Relaxed crystal structures

Sb2O3 (Fd-3m), relaxed in r2SCAN+D3:
{"group": "Fd-3m", "origin": 2, "cell": {"a": 11.119}, "sites": [["Sb", "32e", 0.2406, 0.2406, 0.2406], ["O", "48f", 0.3119, 0.125, 0.125]]}

SbO2 (C2/c), relaxed in r2SCAN+D3:
{"group": "C2/c", "cell": {"a": 12.079, "b": 4.846, "c": 5.374, "beta": 104.64}, "sites": [["Sb", "4c", 0.25, 0.25, 0], ["Sb", "4e", 0, 0.2845, 0.25], ["O", "8f", 0.1919, 0.0561, 0.6712], ["O", "8f", 0.0936, 0.412, 0.9662]]}

Sb6O13 (Cm), relaxed in r2SCAN+D3:
{"group": "Im", "cell": {"a": 10.433, "b": 7.214, "c": 7.372, "beta": 89.83}, "sites": [["Sb", "4b", 0.122, 0.2391, 0.07], ["Sb", "4b", 0.6199, 0.2508, 0.0216], ["Sb", "2a", 0.3768, 0, 0.2568], ["Sb", "2a", 0.3661, 0, 0.7536], ["O", "2a", 0.6834, 0, 0.0018], ["O", "2a", 0.3033, 0, 0.0071], ["O", "2a", 0.0539, 0, 0.5052], ["O", "2a", 0.436, 0, 0.5061], ["O", "4b", 0.4917, 0.2016, 0.2066], ["O", "4b", 0.5049, 0.1915, 0.7973], ["O", "4b", 0.236, 0.1882, 0.3001], ["O", "4b", 0.2474, 0.1989, 0.7063], ["O", "2a", 0.0386, 0, 0.0604]]}

SbO2 (P2/c), relaxed in r2SCAN+D3:
{"group": "P2/c", "cell": {"a": 5.163, "b": 5.536, "c": 5.51, "beta": 98.94}, "sites": [["Sb", "2e", 0, 0.1526, 0.25], ["Sb", "2f", 0.5, 0.6762, 0.25], ["O", "4g", 0.2028, 0.8993, 0.471], ["O", "4g", 0.2644, 0.3989, 0.3818]]}

Sb6O11 (P1), relaxed in r2SCAN+D3:
{"group": "P1", "cell": {"a": 9.287, "b": 4.945, "c": 5.362, "alpha": 89.42, "beta": 103, "gamma": 80.91}, "sites": [["Sb", "1a", 0, 0.25, 0.858], ["Sb", "1a", -0.0066, 0.7669, 0.3647], ["Sb", "1a", 0.6806, 0.3737, 0.1553], ["Sb", "1a", 0.6556, 0.7885, 0.6385], ["Sb", "1a", 0.274, 0.2151, 0.4971], ["Sb", "1a", 0.342, 0.734, 0.0933], ["O", "1a", 0.9187, 0.0971, 0.5277], ["O", "1a", 0.9313, 0.9595, 0.0304], ["O", "1a", 0.0833, 0.4117, 0.2064], ["O", "1a", 0.07, 0.5427, 0.6853], ["O", "1a", 0.8026, 0.4712, 0.8536], ["O", "1a", 0.7945, 0.6608, 0.3336], ["O", "1a", 0.2039, 0.0551, 0.8659], ["O", "1a", 0.1967, 0.8641, 0.3955], ["O", "1a", 0.5575, 0.5195, 0.4187], ["O", "1a", 0.5344, 0.6828, -0.0836], ["O", "1a", 0.421, 0.0347, 0.2933]]}

SbO2 (Pmmn), relaxed in PBE:
{"group": "Pmmn", "origin": 2, "cell": {"a": 4.118, "b": 7.378, "c": 6.698}, "sites": [["Sb", "2a", 0.25, 0.25, 0.1115], ["Sb", "2b", 0.25, 0.75, 0.2911], ["O", "2a", 0.25, 0.25, 0.8166], ["O", "2b", 0.25, 0.75, 0.971], ["O", "4e", 0.25, 0.0421, 0.275]]}

Sb6O13 (C2), relaxed in r2SCAN+D3:
{"group": "I2", "cell": {"a": 7.351, "b": 10.468, "c": 7.181, "beta": 91.36}, "sites": [["Sb", "4c", 0.0526, 0.1248, 0.2393], ["Sb", "4c", -0.01, 0.622, 0.2513], ["Sb", "4c", 0.2523, 0.3736, -0.0085], ["O", "2a", 0, 0.686, 0], ["O", "2a", 0, 0.3077, 0], ["O", "2b", 0.5, 0.0535, 0], ["O", "2b", 0.5, 0.4397, 0], ["O", "2a", 0, 0.0442, 0], ["O", "4c", 0.2169, 0.5047, 0.1983], ["O", "4c", 0.8025, 0.4976, 0.1966], ["O", "4c", 0.2891, 0.2367, 0.1861], ["O", "4c", 0.6962, 0.2485, 0.1977]]}

Sb6O13 (Cm), relaxed in PBE:
{"group": "Im", "cell": {"a": 10.598, "b": 7.327, "c": 7.491, "beta": 89.82}, "sites": [["Sb", "4b", 0.122, 0.2367, 0.07], ["Sb", "4b", 0.6216, 0.2505, 0.0219], ["Sb", "2a", 0.3787, 0, 0.2556], ["Sb", "2a", 0.3671, 0, 0.7524], ["O", "2a", 0.6869, 0, 0.0032], ["O", "2a", 0.3032, 0, 0.0065], ["O", "2a", 0.0545, 0, 0.5063], ["O", "2a", 0.4396, 0, 0.5053], ["O", "4b", 0.4935, 0.2026, 0.2078], ["O", "4b", 0.506, 0.192, 0.7973], ["O", "4b", 0.2379, 0.1896, 0.2991], ["O", "4b", 0.2486, 0.2004, 0.7082], ["O", "2a", 0.0369, 0, 0.0608]]}
